Relaxed point defects in Dy5Sc3Ir2In2 (F-43m)

Each is one defect in a periodic cell, named by the atoms that it adds and removes. Nearby atoms may have rearranged, and its site needn't be the most stable one. Unless it was free, the lattice is the bulk crystal's, which may come from another functional.

One Dy vacancy (Dy19In8Ir8Sc12), relaxed in PBEsol:
47
Lattice="6.6023 0 6.6023 0 -6.6023 -6.6023 26.4092 0 0" pbc="T T T"
Ir 25.653 -5.266 -5.254
Ir 11.714 -5.18 -5.138
In 4.49 -4.397 -4.334
Sc 19.862 -6.547 -4.151
Dy 23.184 -5.826 -3.425
Dy 12.447 -3.3 -3.281
Dy 9.853 -5.795 -3.174
Dy 7.409 -3.352 -3.174
Sc 26.478 -6.533 -2.829
In 15.344 -4.463 -2.165
In 28.647 -4.364 -2.11
In 4.48 -2.123 -2.003
Ir 21.21 -5.2 -1.586
Ir 11.755 -1.45 -1.372
Dy 5.275 -5.38 -1.328
Dy 18.469 -5.271 -1.348
Dy 1.222 -1.327 -1.328
Dy 23.057 -3.352 -0.842
Ir 7.966 -5.239 -0.654
Dy 9.889 -3.315 -0.629
Sc 26.36 -4.308 -0.154
Sc 19.778 -2.435 -0.055
Sc 10.415 -6.493 0.106
Sc 13.182 -4.099 0.079
Sc 6.712 -2.789 0.106
Sc 9.106 -0.023 0.079
Dy 16.512 -3.295 0.739
Dy 29.743 -3.268 0.802
Dy 25.052 -1.357 1.157
Dy 21.095 -5.314 1.284
Ir 27.746 -0.756 1.348
Dy 11.883 -1.322 1.428
Ir 14.627 -1.49 1.464
In 24.246 -4.446 2.094
In 21.963 -2.163 2.094
In 8.808 -2.112 2.268
Sc 6.462 -0.14 2.288
Dy 32.32 -3.37 3.231
Dy 27.185 -3.225 3.178
Dy 29.642 -0.691 3.231
Dy 16.507 -0.758 3.321
In 24.269 -2.14 4.347
Sc 13.198 -0.007 4.269
Ir 31.527 -1.485 5.045
Dy 21.138 -1.338 5.254
Sc 28.704 -0.049 6.449
Sc 23.974 -0.029 6.547

One Sc vacancy (Dy20In8Ir8Sc11), relaxed in PBEsol:
47
Lattice="6.6023 0 6.6023 0 -6.6023 -6.6023 26.4092 0 0" pbc="T T T"
Dy 1.38 -5.326 -5.319
Ir 11.748 -5.174 -5.152
In 4.47 -4.458 -4.445
Sc 6.661 -6.593 -4.08
Dy 9.934 -5.886 -3.252
Dy 23.102 -5.854 -3.324
Dy 20.526 -3.33 -3.273
Dy 25.726 -3.318 -3.284
In 15.366 -4.451 -2.152
In 28.58 -4.43 -2.172
In 4.47 -2.157 -2.144
Ir 7.936 -5.105 -1.497
Ir 21.27 -5.186 -1.416
Ir 11.748 -1.45 -1.428
Dy 5.224 -5.283 -1.319
Dy 18.488 -5.284 -1.318
Dy 1.38 -1.284 -1.277
Dy 9.934 -3.35 -0.716
Dy 23.102 -3.278 -0.749
Sc 23.922 -6.588 -0.015
Sc 28.78 -6.578 -0.024
Sc 13.222 -4.169 0.017
Sc 26.424 -4.097 0.001
Sc 6.661 -2.522 -0.009
Sc 19.792 -2.442 0
Sc 9.09 -0.027 0.027
Dy 16.511 -3.303 0.736
Dy 29.726 -3.274 0.728
Dy 21.129 -5.259 1.342
Dy 11.895 -1.336 1.336
Dy 25.027 -1.304 1.304
Ir 31.612 -5.131 1.444
Ir 14.67 -1.411 1.411
Ir 27.738 -1.504 1.504
In 21.961 -2.147 2.147
In 24.247 -4.437 2.158
In 8.783 -2.184 2.184
Sc 19.792 0 2.442
Dy 13.958 -3.274 3.274
Dy 19.082 -3.296 3.296
Dy 16.511 -0.736 3.303
Dy 29.726 -0.728 3.274
Sc 26.424 -0.001 4.097
Sc 13.222 -0.017 4.169
In 24.247 -2.158 4.437
Ir 31.612 -1.444 5.131
Dy 21.129 -1.342 5.259

One Ir vacancy (Dy20In8Ir7Sc12), relaxed in PBEsol:
47
Lattice="6.6023 0 6.6023 0 -6.6023 -6.6023 26.4092 0 0" pbc="T T T"
Sc 8.939 -6.556 -6.533
Dy 1.345 -5.257 -5.253
In 17.647 -4.457 -4.441
Sc 19.875 -6.534 -4.29
Dy 23.113 -5.867 -3.294
Dy 9.908 -5.824 -3.302
Dy 20.542 -3.296 -3.294
Sc 13.209 -6.598 -2.486
In 15.356 -4.45 -2.152
In 28.58 -4.431 -2.163
In 17.625 -2.182 -2.147
Ir 21.196 -5.213 -1.447
Ir 8.072 -5.133 -1.38
Ir 24.976 -1.433 -1.432
Dy 5.287 -5.263 -1.33
Dy 18.458 -5.32 -1.342
Dy 14.487 -1.348 -1.342
Dy 9.919 -3.286 -0.783
Dy 23.1 -3.309 -0.757
Sc 10.747 -6.581 -0.014
Sc 26.406 -4.121 -0.025
Sc 6.624 -2.457 -0.014
Sc 19.788 -2.478 0.004
Sc 17.329 -0.019 0.004
Sc 13.251 -4.266 0.069
Dy 29.711 -3.3 0.742
Dy 16.513 -3.294 0.76
Dy 21.146 -5.263 1.331
Dy 11.872 -1.333 1.299
Dy 25.08 -1.329 1.333
Ir 18.406 -5.176 1.418
Ir 31.583 -5.169 1.43
Ir 14.631 -1.401 1.418
Ir 27.842 -1.428 1.43
In 11.058 -4.424 2.154
In 21.953 -2.16 2.161
In 8.78 -2.146 2.154
Sc 6.584 -0.019 2.474
Dy 13.983 -3.297 3.3
Dy 19.027 -3.302 3.291
Dy 32.267 -3.302 3.297
Dy 16.505 -0.779 3.291
Dy 29.71 -0.744 3.297
Sc 26.407 -0.003 4.166
In 11.065 -2.14 4.424
Dy 7.941 -1.316 5.272
Sc 28.89 -0.003 6.577

One In vacancy (Dy20In7Ir8Sc12), relaxed in PBEsol:
47
Lattice="6.6023 0 6.6023 0 -6.6023 -6.6023 26.4092 0 0" pbc="T T T"
Sc 4.164 -6.592 -6.586
Dy 1.315 -5.287 -5.28
Ir 11.778 -5.191 -5.134
In 4.419 -4.451 -4.442
Sc 19.813 -6.596 -4.143
Dy 23.107 -5.853 -3.31
Dy 9.899 -5.835 -3.294
Dy 7.369 -3.306 -3.294
Dy 12.465 -3.299 -3.287
Sc 13.231 -6.576 -2.437
In 28.567 -4.444 -2.195
In 17.648 -2.159 -2.153
In 15.366 -4.441 -2.139
Dy 5.266 -5.286 -1.358
Ir 8.03 -5.175 -1.437
Ir 21.24 -5.169 -1.433
Ir 11.77 -1.435 -1.405
Dy 18.479 -5.276 -1.305
Dy 14.531 -1.328 -1.305
Dy 9.9 -3.304 -0.735
Dy 23.108 -3.301 -0.745
Sc 23.965 -6.597 0.004
Sc 28.858 -6.583 -0.021
Sc 13.18 -4.166 0.021
Sc 26.428 -4.154 -0.021
Sc 6.613 -2.438 0.017
Sc 19.812 -2.445 0.004
Sc 9.038 -0.025 0.021
Dy 29.713 -3.298 0.745
Dy 16.499 -3.308 0.767
Dy 21.145 -5.264 1.335
Dy 11.858 -1.347 1.339
Dy 25.087 -1.322 1.318
Ir 31.566 -5.154 1.397
Ir 27.858 -1.445 1.397
Ir 14.615 -1.426 1.468
In 24.258 -4.44 2.162
In 8.753 -2.184 2.16
In 21.969 -2.151 2.162
Sc 6.591 -0.012 2.425
Dy 27.159 -3.302 3.292
Dy 32.263 -3.306 3.289
Dy 16.508 -0.739 3.315
Dy 29.706 -0.748 3.289
Sc 26.406 -0.003 4.162
Ir 31.585 -1.427 5.157
Dy 7.918 -1.336 5.244
